Crystal record: Zr5Sc3Si (Fmm2)

This crystal was derived from Hf8Si (I4/mmm; itself a constructed crystal) by replacing Hf by Sc, then replacing 62.5% of the Sc by Zr in an ordered pattern.

Method
We optimised the atoms and lattice with plane-wave r2SCAN in our DFT code, keeping the symmetry. For comparison we relaxed it with the hybrid HSE06 (our DFT code) and PBEsol (our DFT code).

Computing times, on virtual CPUs of a shared AMD EPYC server
Method | k-points | One run
r2SCAN (our DFT code) | 9×9×9 | 3.9 min on 1 CPU
r2SCAN (VASP) | 9×9×9 | not given
PBEsol (our DFT code) | 9×9×9 | 2.5 min on 1 CPU
MS-B86bl (VASP) | 9×9×9 | not given
r2SCAN (our DFT code, second run) | 9×9×9 | 2 min on 2 CPUs
HSE06 (our DFT code) | 9×9×9 | 82 s on 16 CPUs
One run is the wall time to compute the 9-atom cell from scratch, at fixed geometry with those k-points, plus any analysis of its bands, orbitals and charges, which differs between methods.

HSE06 tends to make a metal's bands too wide and its moments too large, so a GGA is often nearer to measurement. The density of states is a broadened average over interpolated bands, and can be 20% or more from the value at the Fermi level itself.

Properties
Formation energy (eV/atom): r2SCAN gives −0.132, HSE06 gives −0.108, PBEsol gives −0.161
Volume per atom (Å³): r2SCAN gives 21.95, HSE06 gives 22.01, PBEsol gives 21.05
Density of states within 0.4 eV of E_F (states/eV per atom): r2SCAN gives 1.18, HSE06 gives 0.91, PBEsol gives 1.24

It has no band gap in r2SCAN, and the states at the Fermi level are mainly Zr d and Sc d. It has none in HSE06 either.

Stability
At 0 K, the machine-learned potential MACE-MPA-0 finds no imaginary vibration in a supercell of 72 atoms.

Structure
The crystal is orthorhombic (Fmm2). Its primitive cell in JSON:
{"lattice_angstrom": [[-4.8225, 4.8225, 2.1016], [4.8225, -4.8225, 2.1016], [4.8726, 4.8726, -2.1016]], "species": ["Si", "Zr", "Zr", "Zr", "Zr", "Zr", "Sc", "Sc", "Sc"], "fractional": [[0.9972, 0.9972, 0.9944], [0.3428, 0.3428, 0.6855], [0.3445, 0.6593, 0.0038], [0.6593, 0.3445, 0.0038], [0.9955, 0.3295, 0.325], [0.3295, 0.9955, 0.325], [0.6567, 0.6567, 0.3135], [0.0002, 0.6744, 0.6745], [0.6744, 0.0002, 0.6745]]}